Relaxed structures: Cs2GeF2Cl4

In Cs2GeF2Cl4, every Cs atom was replaced by K or Rb. Each began in the structure of Cs2GeF2Cl4, and the atoms and the lattice relaxed within its symmetry.

Cs2GeF2Cl4 (I4/mmm), relaxed in r2SCAN+D3(BJ)-ATM (our DFT code):
{"group": "I4/mmm", "cell": {"a": 6.957, "c": 10.26}, "sites": [["Cl", "8h", 0.2345, 0.2345, 0], ["Cs", "4d", 0, 0.5, 0.25], ["F", "4e", 0, 0, 0.1758], ["Ge", "2a", 0, 0, 0]]}

Cs2GeF2Cl4 (I4/mmm), relaxed in LDA (SIESTA):
{"group": "I4/mmm", "cell": {"a": 6.646, "c": 9.966}, "sites": [["Cl", "8h", 0.2457, 0.2457, 0], ["Cs", "4d", 0, 0.5, 0.25], ["F", "4e", 0, 0, 0.1841], ["Ge", "2a", 0, 0, 0]]}

K2GeF2Cl4 (I4/mmm), unstable to distortion according to a learned potential, relaxed in PBEsol (our DFT code):
{"group": "I4/mmm", "cell": {"a": 6.829, "c": 8.905}, "sites": [["Cl", "8h", 0.2389, 0.2389, 0], ["F", "4e", 0, 0, 0.2024], ["Ge", "2a", 0, 0, 0], ["K", "4d", 0, 0.5, 0.25]]}

K2GeF2Cl4 (I4/mmm), unstable to distortion according to a learned potential, relaxed in LDA (SIESTA):
{"group": "I4/mmm", "cell": {"a": 6.604, "c": 8.491}, "sites": [["Cl", "8h", 0.2474, 0.2474, 0], ["F", "4e", 0, 0, 0.2138], ["Ge", "2a", 0, 0, 0], ["K", "4d", 0, 0.5, 0.25]]}

Rb2GeF2Cl4 (I4/mmm), unstable to distortion according to a learned potential, relaxed in PBEsol (our DFT code):
{"group": "I4/mmm", "cell": {"a": 6.901, "c": 9.446}, "sites": [["Cl", "8h", 0.2364, 0.2364, 0], ["F", "4e", 0, 0, 0.1914], ["Ge", "2a", 0, 0, 0], ["Rb", "4d", 0, 0.5, 0.25]]}

Rb2GeF2Cl4 (I4/mmm), unstable to distortion according to a learned potential, relaxed in r2SCAN+D3(BJ)-ATM (our DFT code):
{"group": "I4/mmm", "cell": {"a": 6.871, "c": 9.394}, "sites": [["Cl", "8h", 0.2375, 0.2375, 0], ["F", "4e", 0, 0, 0.1912], ["Ge", "2a", 0, 0, 0], ["Rb", "4d", 0, 0.5, 0.25]]}

Rb2GeF2Cl4 (I4/mmm), unstable to distortion according to a learned potential, relaxed in LDA (SIESTA):
{"group": "I4/mmm", "cell": {"a": 6.62, "c": 9.149}, "sites": [["Cl", "8h", 0.2468, 0.2468, 0], ["F", "4e", 0, 0, 0.1994], ["Ge", "2a", 0, 0, 0], ["Rb", "4d", 0, 0.5, 0.25]]}

Rb2GeF2Cl4 (I4/mmm), held on the lattice of Cs2GeF2Cl4, relaxed in r2SCAN (our DFT code):
{"group": "I4/mmm", "cell": {"a": 7.055, "c": 10.288}, "sites": [["Cl", "8h", 0.2319, 0.2319, 0], ["F", "4e", 0, 0, 0.175], ["Ge", "2a", 0, 0, 0], ["Rb", "4d", 0, 0.5, 0.25]]}

Rb2GeF2Cl4 (I4/mmm), held on the lattice of Cs2GeF2Cl4, relaxed in PBEsol (our DFT code):
{"group": "I4/mmm", "cell": {"a": 7.011, "c": 10.123}, "sites": [["Cl", "8h", 0.233, 0.233, 0], ["F", "4e", 0, 0, 0.1791], ["Ge", "2a", 0, 0, 0], ["Rb", "4d", 0, 0.5, 0.25]]}

Rb2GeF2Cl4 (I4/mmm), held on the lattice of Cs2GeF2Cl4, relaxed in LDA (SIESTA):
{"group": "I4/mmm", "cell": {"a": 6.645, "c": 9.966}, "sites": [["Cl", "8h", 0.2458, 0.2458, 0], ["F", "4e", 0, 0, 0.1841], ["Ge", "2a", 0, 0, 0], ["Rb", "4d", 0, 0.5, 0.25]]}
